Relaxed crystal structures

LuHf2B6 (R-3m), relaxed in r2SCAN:
{"group": "R-3m", "cell": {"a": 5.48, "c": 10.618}, "sites": [["Lu", "3a", 0, 0, 0], ["Hf", "6c", 0, 0, 0.3335], ["B", "18g", 0.3317, 0, 0.5]]}

LuTa2B6 (R-3m), relaxed in r2SCAN:
{"group": "R-3m", "cell": {"a": 5.39, "c": 10.248}, "sites": [["Lu", "3a", 0, 0, 0], ["Ta", "6c", 0, 0, 0.3317], ["B", "18g", 0.3311, 0, 0.5]]}

LuTi2B6 (R-3m), relaxed in r2SCAN:
{"group": "R-3m", "cell": {"a": 5.354, "c": 10.171}, "sites": [["Lu", "3a", 0, 0, 0], ["Ti", "6c", 0, 0, 0.333], ["B", "18g", 0.3293, 0, 0.5]]}

LuTa4Re3Os2 (R-3m), relaxed in r2SCAN:
{"group": "R-3m", "cell": {"a": 4.523, "c": 27.886}, "sites": [["Lu", "3a", 0, 0, 0], ["Re", "6c", 0, 0, 0.1022], ["Ta", "6c", 0, 0, 0.1993], ["Os", "6c", 0, 0, 0.2977], ["Ta", "6c", 0, 0, 0.4011], ["Re", "3b", 0, 0, 0.5]]}

LuTa3Re3Os (R-3m), relaxed in r2SCAN:
{"group": "R-3m", "cell": {"a": 9.101, "c": 5.543}, "sites": [["Lu", "3a", 0, 0, 0], ["Os", "3b", 0, 0, 0.5], ["Ta", "9e", 0.5, 0, 0], ["Re", "9d", 0.5, 0, 0.5]]}

LuTa3ReOs3 (R-3m), relaxed in r2SCAN:
{"group": "R-3m", "cell": {"a": 9.041, "c": 5.569}, "sites": [["Lu", "3a", 0, 0, 0], ["Re", "3b", 0, 0, 0.5], ["Ta", "9e", 0.5, 0, 0], ["Os", "9d", 0.5, 0, 0.5]]}

LuTa4Re3Os2 (R-3m), relaxed in r2SCAN:
{"group": "R-3m", "cell": {"a": 9.06, "c": 27.754}, "sites": [["Ta", "3a", 0, 0, 0], ["Re", "6c", 0, 0, 0.0983], ["Lu", "6c", 0, 0, 0.2006], ["Os", "6c", 0, 0, 0.3003], ["Lu", "6c", 0, 0, 0.4001], ["Re", "3b", 0, 0, 0.5], ["Ta", "9e", 0.5, 0, 0], ["Os", "18h", 0.5, 0.5, 0.0995], ["Ta", "18h", 0.5007, 0.4993, 0.2], ["Re", "18h", 0.5021, 0.4979, 0.3006], ["Ta", "18h", 0.5013, 0.4987, 0.3998], ["Re", "9d", 0.5, 0, 0.5]]}

LuHf2Re6 (R-3m), relaxed in r2SCAN:
{"group": "R-3m", "cell": {"a": 5.269, "c": 39.021}, "sites": [["Hf", "6c", 0, 0, 0.0413], ["Hf", "6c", 0, 0, 0.1803], ["Lu", "6c", 0, 0, 0.2639], ["Re", "6c", 0, 0, 0.3904], ["Re", "3b", 0, 0, 0.5], ["Re", "9e", 0.5, 0, 0], ["Re", "18h", 0.5055, 0.4945, 0.2216]]}

LuHf2Os6 (R-3m), relaxed in r2SCAN:
{"group": "R-3m", "cell": {"a": 5.2, "c": 38.657}, "sites": [["Hf", "6c", 0, 0, 0.0403], ["Hf", "6c", 0, 0, 0.182], ["Lu", "6c", 0, 0, 0.2642], ["Os", "6c", 0, 0, 0.3901], ["Os", "3b", 0, 0, 0.5], ["Os", "9e", 0.5, 0, 0], ["Os", "18h", 0.5059, 0.4941, 0.2216]]}

LuTa4Re3Os2 (P4/mmm), relaxed in r2SCAN:
{"group": "P4/mmm", "cell": {"a": 3.197, "c": 16.204}, "sites": [["Lu", "1a", 0, 0, 0], ["Os", "2h", 0.5, 0.5, 0.1125], ["Ta", "2g", 0, 0, 0.2052], ["Re", "2h", 0.5, 0.5, 0.304], ["Ta", "2g", 0, 0, 0.402], ["Re", "1d", 0.5, 0.5, 0.5]]}

LuTa4Re3Os2 (P4/mmm), relaxed in r2SCAN:
{"group": "P4/mmm", "cell": {"a": 3.198, "c": 32.364}, "sites": [["Os", "1a", 0, 0, 0], ["Lu", "2h", 0.5, 0.5, 0.0521], ["Os", "2g", 0, 0, 0.1106], ["Ta", "2h", 0.5, 0.5, 0.1557], ["Re", "2g", 0, 0, 0.2061], ["Ta", "2h", 0.5, 0.5, 0.2544], ["Re", "2g", 0, 0, 0.3041], ["Ta", "2h", 0.5, 0.5, 0.3523], ["Re", "2g", 0, 0, 0.4026], ["Ta", "2h", 0.5, 0.5, 0.4499], ["Os", "1b", 0, 0, 0.5]]}
